Relaxed crystal structures

CaAl2O(BO3)2 (R-3c), relaxed in r2SCAN:
{"group": "R-3c", "cell": {"a": 4.821, "c": 46.675}, "sites": [["Ca", "6b", 0, 0, 0], ["Al", "12c", 0, 0, 0.2141], ["B", "12c", 0, 0, 0.1343], ["O", "6a", 0, 0, 0.25], ["O", "36f", 0.0316, 0.4032, 0.0314]]}
